Relaxed point defects in ZnCN2 (R-3m)

Each is one defect in a periodic cell, named by the atoms that it adds and removes. Nearby atoms may have rearranged, and its site needn't be the most stable one. Unless it was free, the lattice is the bulk crystal's, which may come from another functional.

Zn in place of one N atom (C18N35Zn19, charge +2, atomic moments summing to 0.7 μB), loosely relaxed in r2SCAN+rVV10:
72
Lattice="4.8288 8.3637 0 -4.8288 8.3637 0 3.2192 1.8586 9.3319" pbc="T T T"
Zn 1.554 2.799 0.017
Zn 1.537 8.454 0.02
Zn 0.003 11.131 0.002
Zn 1.597 13.946 0.011
Zn -0.099 5.582 0.078
Zn -1.542 13.873 0.13
N 3.125 7.432 0.991
N -0.061 1.889 1.13
N -1.659 4.656 1.112
N 1.58 4.726 1.1
N -0.063 7.478 1.133
N -1.648 10.221 1.087
N 1.586 10.245 1.105
N -3.307 7.446 1.17
N 0.033 12.984 1.162
C 3.092 7.472 2.218
C 1.592 4.672 2.334
C 4.776 10.196 2.349
C -1.557 10.277 2.301
C 1.58 10.272 2.332
C 3.2 13.001 2.338
C -3.164 7.503 2.383
C -0.009 7.486 2.355
C 0.034 13.015 2.381
N 3.054 7.523 3.445
N -1.464 10.334 3.53
N 1.609 4.618 3.559
N 0.049 7.493 3.586
N 4.789 10.14 3.587
N 1.575 10.303 3.556
N 0.038 13.042 3.613
N 3.228 12.98 3.566
N 1.868 15.947 3.6
Zn 4.326 6.386 4.425
Zn -3.085 9.586 4.385
Zn -1.426 6.424 4.552
Zn 3.101 9.362 4.58
Zn 3.227 3.707 4.727
Zn 1.513 6.514 4.713
Zn 0.031 9.324 4.686
Zn 1.617 12.114 4.719
Zn 4.82 12.07 4.683
Zn 1.157 15.859 5.599
N 1.599 2.727 5.745
N 0.008 5.548 5.774
N 3.105 5.54 5.794
N -1.634 8.369 5.803
N 1.695 8.378 5.783
N 3.255 11.095 5.769
N 0.017 11.164 5.802
N 1.757 13.916 5.882
C 3.163 5.579 7.023
C 1.626 8.383 7.013
C 3.224 11.116 6.998
C 6.412 11.116 6.978
C -0.025 11.155 7.03
C 4.813 13.931 7.005
C 3.234 16.728 7.037
C 1.687 13.887 7.113
C 5.168 8.299 7.185
N 4.517 8.464 8.146
N 3.195 5.599 8.245
N 1.546 8.382 8.237
N 3.187 11.144 8.223
N 6.39 11.164 8.2
N 4.794 13.941 8.228
N -0.064 11.148 8.258
N 1.591 13.917 8.332
N 3.21 16.7 8.26
Zn 1.552 10.23 9.327
Zn 8.01 10.232 9.327
Zn 6.399 13.023 9.325

Zn in place of one N atom (C18N35Zn19, charge -2, atomic moments summing to 0.7 μB), loosely relaxed in r2SCAN+rVV10:
72
Lattice="4.8288 8.3637 0 -4.8288 8.3637 0 3.2192 1.8586 9.3319" pbc="T T T"
Zn -1.538 13.731 0.045
Zn 0.008 5.37 0.075
N 0.12 1.651 1.014
N 3.281 7.246 1
N -3.142 7.276 1.049
N -1.533 4.481 1.12
N 0.084 7.268 1.082
N -1.542 10.041 1.132
N 1.66 10.105 1.116
N 0.06 12.861 1.113
N 1.699 4.303 1.249
C -0.096 1.928 2.206
C 3.117 7.328 2.214
C -0.012 7.404 2.299
C -1.587 10.21 2.341
C 1.583 10.203 2.333
C -0.004 12.998 2.337
C 3.187 13.009 2.34
C 1.616 15.732 2.276
C 1.603 4.528 2.437
N 4.46 10.583 3.346
N 2.963 7.424 3.423
N -0.106 7.537 3.516
N -0.053 13.15 3.548
N 3.072 13.177 3.541
N 1.546 15.846 3.492
N 1.515 4.751 3.648
N 1.516 10.31 3.557
N -1.617 10.393 3.56
Zn 3.099 9.251 4.436
Zn -2.991 9.4 4.632
Zn 0.052 3.686 4.717
Zn 3.253 3.937 4.699
Zn -1.663 6.601 4.662
Zn 1.504 6.562 4.665
Zn 4.734 6.834 4.672
Zn 0.011 9.388 4.671
Zn 1.607 12.222 4.683
N 0.039 11.326 5.734
N -0.088 5.696 5.795
N 3.251 5.863 5.779
N -1.445 8.421 5.774
N 1.507 8.393 5.771
N 3.239 11.363 5.798
N 1.531 14.176 5.798
N 1.743 3.296 5.911
Zn 4.862 9.061 5.928
C 3.256 5.628 6.987
C -1.496 8.3 6.991
C 1.575 8.296 6.986
C 0.042 11.137 6.951
C 3.168 11.285 7.02
C 1.594 13.948 7.005
C 4.814 13.945 7.01
C 1.733 3.014 7.092
C 4.748 8.747 7.763
N 3.24 5.36 8.182
N 1.668 8.214 8.21
N 0.039 10.944 8.156
N 3.137 11.138 8.238
N 1.651 13.715 8.209
N 4.882 13.82 8.234
N 3.257 16.547 8.208
N 4.858 7.65 8.338
N 6.491 11.052 8.277
Zn 1.683 4.514 9.324
Zn 0.062 7.314 9.311
Zn 1.66 10.071 9.286
Zn 4.836 10.199 9.267
Zn 0.04 12.836 9.31
Zn 3.258 12.911 9.328
Zn 3.239 18.433 9.303
